Relaxed surfaces of ScN3HfZr (P3m1)

Miller indices refer to the conventional cell with roughly a = 3.2 Å, c = 7.9 Å. A slab's termination, or an adsorbate's site, needn't be the most stable one. Unless it was free, the lattice is the bulk crystal's, which may come from another functional.

A (10-12) slab (5 Hf, 15 N, 5 Sc and 5 Zr atoms), relaxed in r2SCAN with the first 6 atoms held:
30
Lattice="3.2045 0 0 0 9.6344 0 0 0 24.1243" pbc="T T F"
N 0 9.603 12.037
Zr 1.602 1.629 12.076
N 0 3.252 12.087
Sc 1.602 4.822 12.063
N 0 6.463 12.088
Hf 1.602 8.038 12.066
N 0 3.179 7.436
N 0 6.432 7.543
N 0 0.041 7.551
Hf 1.602 1.625 7.639
Zr 1.602 4.83 7.642
Sc 1.602 8.011 7.613
Hf 0 0.006 9.806
N 1.602 1.568 9.755
Zr 0 3.225 9.818
N 1.602 4.863 9.801
Sc 0 6.428 9.823
N 1.602 8.059 9.804
Zr 0 0.004 14.345
Sc 0 3.208 14.301
Hf 0 6.473 14.326
N 1.602 8.007 14.3
N 1.602 1.654 14.363
N 1.602 4.854 14.389
Sc 1.602 1.624 16.534
Hf 1.602 4.823 16.492
Zr 1.602 8.067 16.496
N 0 3.299 16.59
N 0 6.38 16.638
N 0 0.05 16.654

A (10-13) slab (6 Hf, 18 N, 6 Sc and 6 Zr atoms), relaxed in r2SCAN with the first 14 atoms held:
36
Lattice="3.2045 0 0 1.6023 11.4599 0 0 0 26.0929" pbc="T T F"
Sc 3.205 5.398 10.965
N 1.602 7.002 11.314
Hf 3.205 8.55 11.604
N 1.602 10.089 11.886
Zr 1.602 0.249 12.253
N 3.205 1.838 12.585
Sc 1.602 3.382 12.872
N 3.205 4.986 13.221
Hf 1.602 6.533 13.511
N 3.205 8.073 13.793
Zr 1.602 9.693 14.16
N 3.205 11.281 14.492
Sc 3.205 1.366 14.779
N 1.602 2.969 15.128
N 1.602 11.328 7.642
Hf 1.602 1.141 7.872
N 3.205 2.786 8.073
Zr 1.602 4.303 8.541
N 3.205 5.865 8.753
Sc 1.602 7.362 9.132
N 3.205 8.957 9.44
Hf 1.602 10.487 9.503
N 1.602 0.635 9.943
Zr 3.205 2.29 10.376
N 1.602 3.878 10.659
Hf 3.205 4.545 15.409
N 1.602 6.071 15.679
Zr 3.205 7.688 16.043
N 1.602 9.278 16.471
Sc 3.205 10.909 16.695
N 3.205 1.024 16.98
Hf 1.602 2.534 17.207
N 3.205 3.99 17.666
Zr 1.602 5.611 17.83
N 3.205 7.187 18.308
Sc 1.602 8.598 18.513
